Relaxed surfaces of MnGeO4 (Pmn21)

Miller indices refer to the conventional cell with roughly a = 2.9 Å, b = 8.8 Å, c = 4.4 Å. A slab's termination, or an adsorbate's site, needn't be the most stable one. Unless it was free, the lattice is the bulk crystal's, which may come from another functional.

A (010) slab (16 Ge, 16 Mn and 64 O atoms), relaxed in r2SCAN:
96
Lattice="5.2531 0 0 0.9949 9.6034 0 0 0 31.3999" pbc="T T F"
O 3.938 0.854 7.013
O 5.495 3.259 7.012
O 1.809 5.656 7.013
O 3.366 8.06 7.012
Ge 4.287 2.335 7.994
Ge 0.594 4.738 7.994
Ge 2.158 7.137 7.995
Ge 3.718 9.54 7.994
O 2.599 1.724 8.747
O 5.723 6.525 8.747
O 4.165 4.124 8.756
O 2.036 8.926 8.756
O 5.303 1.676 9.36
O 1.611 4.078 9.36
O 3.174 6.478 9.36
O 4.735 8.88 9.36
Mn 1.598 2.384 10.185
Mn 3.157 4.782 10.192
Mn 4.722 7.185 10.185
Mn 1.027 9.584 10.192
O 1.559 0.699 11.002
O 3.11 3.096 11.002
O 4.683 5.501 11.002
O 0.981 7.898 11.002
O 4.172 0.706 11.562
O 0.471 3.105 11.561
O 2.043 5.508 11.562
O 3.595 7.907 11.561
Mn 4.218 2.387 12.388
Mn 0.522 4.787 12.384
Mn 2.089 7.189 12.388
Mn 3.646 9.589 12.384
O 2.693 1.666 13.23
O 4.256 4.065 13.229
O 5.817 6.467 13.23
O 2.127 8.867 13.229
O 5.32 1.662 13.755
O 1.63 4.065 13.751
O 3.191 6.464 13.755
O 4.754 8.867 13.751
Ge 1.575 2.391 14.591
Ge 3.135 4.793 14.593
Ge 4.699 7.193 14.591
Ge 1.006 9.595 14.593
O 1.512 0.723 15.445
O 3.074 3.125 15.445
O 4.636 5.525 15.445
O 0.945 7.927 15.445
O 4.138 0.723 15.955
O 0.448 3.125 15.955
O 2.009 5.525 15.955
O 3.572 7.927 15.954
Ge 4.202 2.391 16.809
Ge 0.509 4.793 16.807
Ge 2.073 7.193 16.809
Ge 3.633 9.595 16.807
O 2.694 1.662 17.645
O 4.256 4.065 17.649
O 5.818 6.464 17.645
O 2.127 8.867 17.649
O 5.32 1.666 18.169
O 1.63 4.065 18.171
O 3.191 6.467 18.169
O 4.754 8.867 18.171
Mn 1.591 2.387 19.012
Mn 3.149 4.787 19.016
Mn 4.715 7.189 19.012
Mn 1.02 9.589 19.016
O 1.546 0.706 19.838
O 3.097 3.105 19.839
O 4.67 5.508 19.838
O 0.968 7.907 19.839
O 4.185 0.699 20.398
O 0.484 3.096 20.398
O 2.056 5.501 20.398
O 3.608 7.898 20.398
Mn 4.224 2.384 21.215
Mn 0.53 4.782 21.208
Mn 2.095 7.185 21.214
Mn 3.654 9.584 21.208
O 2.677 1.676 22.04
O 4.238 4.078 22.04
O 5.801 6.478 22.04
O 2.108 8.88 22.04
O 1.538 4.124 22.644
O 4.662 8.926 22.644
O 5.226 1.724 22.653
O 3.097 6.525 22.653
Ge 1.661 2.335 23.406
Ge 3.221 4.738 23.406
Ge 4.785 7.137 23.405
Ge 1.092 9.54 23.406
O 1.311 0.854 24.387
O 2.868 3.259 24.388
O 4.435 5.656 24.387
O 5.992 8.06 24.388

A (021) slab (32 Ge, 32 Mn and 128 O atoms), relaxed in r2SCAN with the first 80 atoms held:
192
Lattice="11.457 0 0 -0.0011 12.4544 0 0 0 26.0552" pbc="T T F"
O -0.001 0.433 11.465
O 2.865 0.436 11.468
O 5.727 0.433 11.465
O 8.593 0.436 11.468
Mn 0.006 2.337 11.476
Mn 2.866 2.343 11.478
Mn 5.735 2.337 11.476
Mn 8.595 2.343 11.478
O 2.868 4.228 11.479
O 5.723 4.233 11.474
O 8.596 4.228 11.479
O 11.452 4.233 11.474
Mn 1.434 5.438 11.46
Mn 4.302 5.44 11.466
Mn 7.163 5.438 11.46
Mn 10.031 5.44 11.466
O 0.001 6.654 11.464
O 2.865 6.655 11.465
O 5.729 6.654 11.464
O 8.593 6.655 11.465
Ge -0.001 8.564 11.459
Ge 2.864 8.562 11.46
Ge 5.727 8.564 11.459
Ge 8.592 8.562 11.46
O -0.002 10.474 11.462
O 2.864 10.473 11.462
O 5.727 10.474 11.462
O 8.592 10.473 11.462
Ge 1.431 11.684 11.468
Ge 4.295 11.685 11.466
Ge 7.16 11.684 11.468
Ge 10.023 11.685 11.466
O 1.427 2.329 12.683
O 4.3 2.324 12.688
O 7.156 2.329 12.683
O 10.029 2.324 12.688
O 1.431 8.568 12.67
O 4.296 8.568 12.67
O 7.159 8.568 12.67
O 10.025 8.568 12.67
O 1.432 5.448 13.367
O 7.161 5.448 13.367
O 4.295 5.451 13.37
O 10.024 5.451 13.37
O 1.432 11.679 13.375
O 4.297 11.68 13.376
O 7.161 11.679 13.375
O 10.025 11.68 13.376
O 0.004 1.115 14.592
O 2.86 1.12 14.588
O 5.733 1.115 14.592
O 8.588 1.12 14.588
Mn 1.438 2.327 14.579
Mn 4.299 2.325 14.574
Mn 7.167 2.327 14.579
Mn 10.027 2.325 14.574
O 0.001 3.542 14.579
O 2.866 3.54 14.577
O 5.73 3.542 14.579
O 8.594 3.54 14.577
Ge 0 5.448 14.573
Ge 5.728 5.448 14.573
Ge 2.863 5.451 14.573
Ge 8.592 5.451 14.573
O 0 7.36 14.576
O 2.863 7.36 14.576
O 5.729 7.36 14.576
O 8.592 7.36 14.576
Ge 1.431 8.571 14.579
Ge 4.296 8.57 14.582
Ge 7.16 8.571 14.579
Ge 10.024 8.57 14.582
O 0 9.777 14.582
O 2.863 9.774 14.579
O 5.728 9.777 14.582
O 8.591 9.774 14.579
Mn 0.002 11.684 14.592
Mn 2.87 11.678 14.59
Mn 5.73 11.684 14.592
Mn 8.598 11.678 14.59
O 1.431 11.637 7.131
O 4.297 11.643 7.129
O 7.159 11.637 7.131
O 10.025 11.643 7.129
O 1.432 5.481 7.178
O 4.299 5.486 7.21
O 7.161 5.481 7.178
O 10.027 5.486 7.21
O 0.001 1.2 8.166
O 2.865 1.199 8.165
O 5.729 1.2 8.166
O 8.594 1.199 8.165
O 0.003 3.522 8.176
O 2.863 3.521 8.171
O 5.732 3.522 8.176
O 8.592 3.521 8.171
O 2.858 7.37 8.248
O 8.587 7.37 8.248
O 2.868 9.7 8.241
O 5.723 9.699 8.238
O 8.596 9.7 8.241
O 11.452 9.699 8.238
Ge -0.001 11.665 8.218
Ge 2.865 11.663 8.215
Ge 5.727 11.665 8.218
Ge 8.593 11.663 8.215
Mn 0.014 5.463 8.292
Mn 2.866 5.459 8.297
Mn 5.742 5.463 8.292
Mn 8.594 5.459 8.297
O 0.003 7.365 8.251
O 5.732 7.365 8.251
Mn 1.433 8.535 8.438
Mn 4.294 8.535 8.439
Mn 7.161 8.535 8.438
Mn 10.022 8.535 8.439
Ge 1.433 2.356 8.455
Ge 4.297 2.358 8.458
Ge 7.162 2.356 8.455
Ge 10.026 2.358 8.458
O 1.436 5.416 9.607
O 4.288 5.417 9.603
O 7.164 5.416 9.607
O 10.017 5.417 9.603
O 1.432 11.702 9.568
O 4.295 11.703 9.567
O 7.16 11.702 9.568
O 10.023 11.703 9.567
O 1.43 8.566 10.247
O 4.296 8.564 10.244
O 7.159 8.566 10.247
O 10.025 8.564 10.244
O 1.434 2.338 10.253
O 4.298 2.336 10.253
O 7.163 2.338 10.253
O 10.027 2.336 10.253
O 1.432 5.46 15.799
O 4.296 5.46 15.799
O 7.161 5.46 15.799
O 10.024 5.46 15.799
O 1.435 11.658 15.807
O 4.286 11.661 15.801
O 7.164 11.658 15.807
O 10.015 11.661 15.801
O 1.43 2.36 16.472
O 4.296 2.354 16.469
O 7.158 2.36 16.472
O 10.025 2.354 16.469
O 1.433 8.545 16.463
O 4.299 8.544 16.462
O 7.161 8.545 16.463
O 10.027 8.544 16.462
Ge 1.432 5.475 17.606
Ge 4.296 5.475 17.606
Ge 7.16 5.475 17.606
Ge 10.024 5.475 17.606
Mn 1.427 11.649 17.59
Mn 4.294 11.648 17.599
Mn 7.156 11.649 17.59
Mn 10.022 11.648 17.599
O 0.004 0.367 17.788
O 2.858 0.367 17.792
O 5.733 0.367 17.788
O 8.587 0.367 17.792
Ge 0.001 2.31 17.817
Ge 2.863 2.313 17.815
Ge 5.729 2.31 17.817
Ge 8.591 2.313 17.815
Mn -0.001 8.584 17.773
Mn 2.871 8.587 17.773
Mn 5.727 8.584 17.773
Mn 8.6 8.587 17.773
O 2.864 10.487 17.825
O 5.722 10.491 17.819
O 8.593 10.487 17.825
O 11.451 10.491 17.819
O -0.001 4.309 17.868
O 2.864 4.308 17.866
O 5.728 4.309 17.868
O 8.593 4.308 17.866
O -0.001 6.634 17.89
O 2.865 6.633 17.89
O 5.727 6.634 17.89
O 8.594 6.633 17.89
O 1.433 2.31 18.901
O 4.295 2.303 18.898
O 7.161 2.31 18.901
O 10.024 2.303 18.898
O 1.431 8.605 18.865
O 4.295 8.599 18.89
O 7.159 8.605 18.865
O 10.023 8.599 18.89

A (001) slab (24 Ge, 24 Mn and 96 O atoms), relaxed in r2SCAN with the first 60 atoms held:
144
Lattice="10.5059 0 0 4.2588 9.604 0 0 0 27.017" pbc="T T F"
O 9.516 1.071 11.064
O 7.959 3.465 11.071
O 6.393 5.873 11.064
O 4.836 8.267 11.071
O 1.635 1.063 11.546
O 6.891 1.068 11.543
O 5.334 3.47 11.543
O 10.581 3.465 11.547
O 3.768 5.87 11.543
O 9.017 5.865 11.546
O 7.457 8.267 11.547
O 12.716 8.272 11.543
Ge 5.398 1.804 12.394
Mn 10.645 1.792 12.406
Ge 3.838 4.205 12.396
Mn 9.076 4.193 12.404
Mn 7.521 6.594 12.406
Ge 12.78 6.606 12.394
Mn 5.953 8.995 12.404
Ge 11.22 9.007 12.396
O 5.459 0.136 13.248
O 3.898 2.536 13.248
O 2.336 4.938 13.248
O 11.28 7.337 13.248
O 0.203 0.138 13.265
O 9.152 2.532 13.272
O 7.586 4.94 13.265
O 6.029 7.334 13.272
O 2.829 0.132 13.745
O 8.089 0.135 13.748
O 1.27 2.536 13.745
O 6.529 2.537 13.748
O 4.965 4.937 13.748
O 10.212 4.934 13.745
O 3.406 7.339 13.748
O 8.653 7.338 13.745
Ge 2.763 1.798 14.598
Mn 8.033 1.806 14.605
Mn 6.469 4.201 14.608
Ge 11.708 4.2 14.596
Mn 4.91 6.608 14.605
Ge 10.146 6.599 14.598
Ge 8.585 9.002 14.596
Mn 13.851 9.003 14.608
O 4.265 1.066 15.45
O 2.703 3.468 15.449
O 11.648 5.868 15.45
O 10.085 8.27 15.449
O 9.521 1.063 15.474
O 7.955 3.472 15.467
O 6.398 5.865 15.474
O 4.831 8.274 15.467
O 1.637 1.064 15.95
O 6.896 1.068 15.947
O 5.33 3.468 15.946
O 10.58 3.463 15.95
O 3.772 5.87 15.947
O 9.019 5.866 15.95
O 7.456 8.265 15.95
O 12.712 8.27 15.946
O 6.685 0.932 7.018
O 5.126 3.335 7.018
O 3.561 5.734 7.018
O 12.508 8.137 7.018
O 1.485 0.968 7.126
O 10.426 3.364 7.14
O 8.867 5.77 7.126
O 7.303 8.166 7.14
Mn 10.694 1.827 8.046
Ge 5.473 1.853 7.998
Mn 9.128 4.228 8.046
Ge 3.91 4.253 7.997
Mn 7.571 6.629 8.046
Ge 12.855 6.655 7.998
Mn 6.004 9.03 8.046
Ge 11.292 9.054 7.997
O 0.114 0.074 8.816
O 5.348 0.062 8.772
O 3.786 2.464 8.771
O 9.036 2.469 8.785
O 2.224 4.864 8.772
O 7.497 4.876 8.816
O 5.913 7.271 8.785
O 11.168 7.266 8.771
O 2.776 0.098 9.378
O 8.058 0.116 9.358
O 1.214 2.498 9.378
O 6.493 2.519 9.362
O 4.935 4.918 9.358
O 10.158 4.9 9.378
O 3.37 7.321 9.362
O 8.596 7.3 9.378
Ge 2.77 1.802 10.19
Mn 8.037 1.808 10.195
Mn 6.475 4.213 10.196
Ge 11.713 4.203 10.192
Mn 4.914 6.61 10.195
Ge 10.152 6.604 10.19
Ge 8.59 9.005 10.192
Mn 13.858 9.015 10.196
O 4.261 1.065 11.031
O 2.7 3.465 11.032
O 11.644 5.867 11.031
O 10.083 8.267 11.032
Ge 5.416 1.815 16.802
Mn 10.644 1.791 16.809
Ge 3.855 4.217 16.804
Mn 9.087 4.194 16.81
Mn 7.521 6.593 16.809
Ge 12.798 6.617 16.802
Mn 5.964 8.996 16.81
Ge 11.237 9.019 16.804
O 0.169 0.104 17.639
O 5.419 0.109 17.624
O 3.858 2.51 17.625
O 9.103 2.514 17.633
O 2.296 4.911 17.624
O 7.552 4.906 17.639
O 5.979 7.316 17.633
O 11.24 7.312 17.625
O 2.727 0.067 18.22
O 7.981 0.065 18.225
O 1.159 2.462 18.223
O 6.423 2.468 18.218
O 4.858 4.867 18.225
O 10.109 4.869 18.22
O 3.299 7.27 18.218
O 8.541 7.264 18.223
Ge 2.837 1.847 18.99
Mn 8.085 1.843 18.96
Mn 6.528 4.244 18.96
Ge 11.781 4.249 18.99
Mn 4.962 6.645 18.96
Ge 10.22 6.649 18.99
Mn 13.911 9.046 18.96
Ge 8.658 9.051 18.99
O 9.383 0.975 19.867
O 7.834 3.382 19.875
O 6.259 5.777 19.867
O 4.71 8.184 19.875
O 4.044 0.924 19.976
O 2.482 3.325 19.974
O 11.426 5.726 19.976
O 9.865 8.127 19.974

A (011) slab (24 Ge, 24 Mn and 96 O atoms), relaxed in r2SCAN with the first 64 atoms held:
144
Lattice="10.2542 0 0 -3.1996 11.0011 0 0 0 26.6348" pbc="T T F"
O 1.097 0.318 11.078
O 0.298 3.069 11.08
O -0.503 5.819 11.078
O -1.301 8.57 11.08
O 6.654 0.443 11.303
O 5.856 3.194 11.303
O 5.054 5.944 11.303
O 4.256 8.695 11.303
Mn 9.847 1.367 11.464
Mn 9.043 4.12 11.46
Mn 8.247 6.868 11.464
Mn 7.443 9.621 11.46
O 2.806 2.308 11.618
O 2.006 5.059 11.618
O 1.206 7.808 11.618
O 0.406 10.56 11.618
O 8.347 2.424 11.86
O 7.547 5.184 11.854
O 6.747 7.925 11.86
O 5.948 10.685 11.854
Mn 6.629 1.926 12.456
Mn 5.824 4.671 12.456
Mn 5.029 7.427 12.456
Mn 4.224 10.172 12.456
O 4.888 1.422 13.049
O 4.084 4.172 13.047
O 3.288 6.922 13.049
O 2.484 9.673 13.047
O 0.18 1.545 13.267
O -0.624 4.293 13.266
O -1.42 7.046 13.267
O -2.224 9.794 13.266
Ge 3.389 2.478 13.431
Ge 2.589 5.228 13.428
Ge 1.789 7.978 13.431
Ge 0.989 10.729 13.428
O 7.379 0.651 13.609
O 6.58 3.411 13.603
O 5.78 6.152 13.609
O 4.98 8.911 13.603
O 2.685 0.781 13.808
O 1.885 3.532 13.808
O 1.085 6.281 13.808
O 0.285 9.033 13.808
Ge 0.942 0.274 14.41
Ge 0.145 3.026 14.408
Ge -0.658 5.775 14.41
Ge -1.455 8.526 14.408
O 8.66 2.518 15.017
O 7.862 5.269 15.018
O 7.06 8.019 15.017
O 6.262 10.77 15.018
O 3.963 2.643 15.241
O 3.165 5.394 15.242
O 2.364 8.144 15.241
O 1.566 10.895 15.242
Mn 7.952 0.819 15.398
Mn 7.157 3.567 15.403
Mn 6.352 6.32 15.398
Mn 5.557 9.068 15.403
O 0.915 1.759 15.556
O 0.116 4.508 15.556
O -0.685 7.259 15.556
O -1.484 10.008 15.556
O 2.879 0.841 7.049
O 1.279 6.342 7.049
O 2.07 3.58 7.052
O 0.47 9.081 7.052
O 8.572 0.999 7.429
O 7.757 3.747 7.396
O 6.972 6.5 7.429
O 6.157 9.247 7.396
Mn 1.537 1.936 7.586
Mn 0.733 4.687 7.589
Mn -0.063 7.436 7.586
Mn -0.867 10.187 7.589
O 0.76 0.215 7.834
O -0.043 2.98 7.813
O -0.839 5.716 7.834
O -1.642 8.481 7.813
Mn 8.533 2.483 8.438
Mn 7.739 5.219 8.434
Mn 6.933 7.983 8.438
Mn 6.139 10.72 8.434
O 6.635 1.931 8.942
O 5.838 4.678 8.947
O 5.035 7.432 8.942
O 4.238 10.179 8.947
O 2.059 2.089 9.337
O 1.261 4.842 9.338
O 0.459 7.59 9.337
O -0.338 10.342 9.338
Ge 6.117 0.287 9.595
Ge 5.312 3.036 9.594
Ge 4.517 5.788 9.595
Ge 3.712 8.537 9.594
O 9.236 1.205 9.728
O 8.448 3.946 9.727
O 7.636 6.705 9.728
O 6.848 9.446 9.727
O 4.527 1.317 9.766
O 3.727 4.067 9.764
O 2.928 6.817 9.766
O 2.127 9.568 9.764
Ge 2.792 0.812 10.486
Ge 1.992 3.563 10.486
Ge 1.193 6.313 10.486
Ge 0.392 9.063 10.486
O 6.489 1.894 15.777
O 5.69 4.632 15.784
O 4.889 7.394 15.777
O 4.09 10.133 15.784
Mn 4.818 1.402 16.445
Mn 4.025 4.149 16.445
Mn 3.218 6.903 16.445
Mn 2.426 9.65 16.445
O 3.014 0.878 17.195
O 8.544 0.994 17.203
O 2.216 3.626 17.197
O 7.754 3.749 17.203
O 1.414 6.379 17.195
O 6.944 6.494 17.203
O 0.616 9.126 17.197
O 6.154 9.249 17.203
Ge 1.509 1.931 17.251
Ge 0.711 4.681 17.251
Ge -0.091 7.431 17.251
Ge -0.889 10.182 17.251
O 5.542 0.12 17.496
O 4.753 2.871 17.518
O 3.942 5.621 17.496
O 3.153 8.371 17.518
O 0.89 0.259 17.946
O 0.089 3.009 17.946
O -0.71 5.76 17.946
O -1.511 8.51 17.946
Ge 8.573 2.496 18.418
Ge 7.773 5.245 18.417
Ge 6.973 7.996 18.418
Ge 6.174 10.745 18.417
O 8.962 1.117 19.526
O 8.159 3.866 19.528
O 7.362 6.617 19.526
O 6.56 9.367 19.528
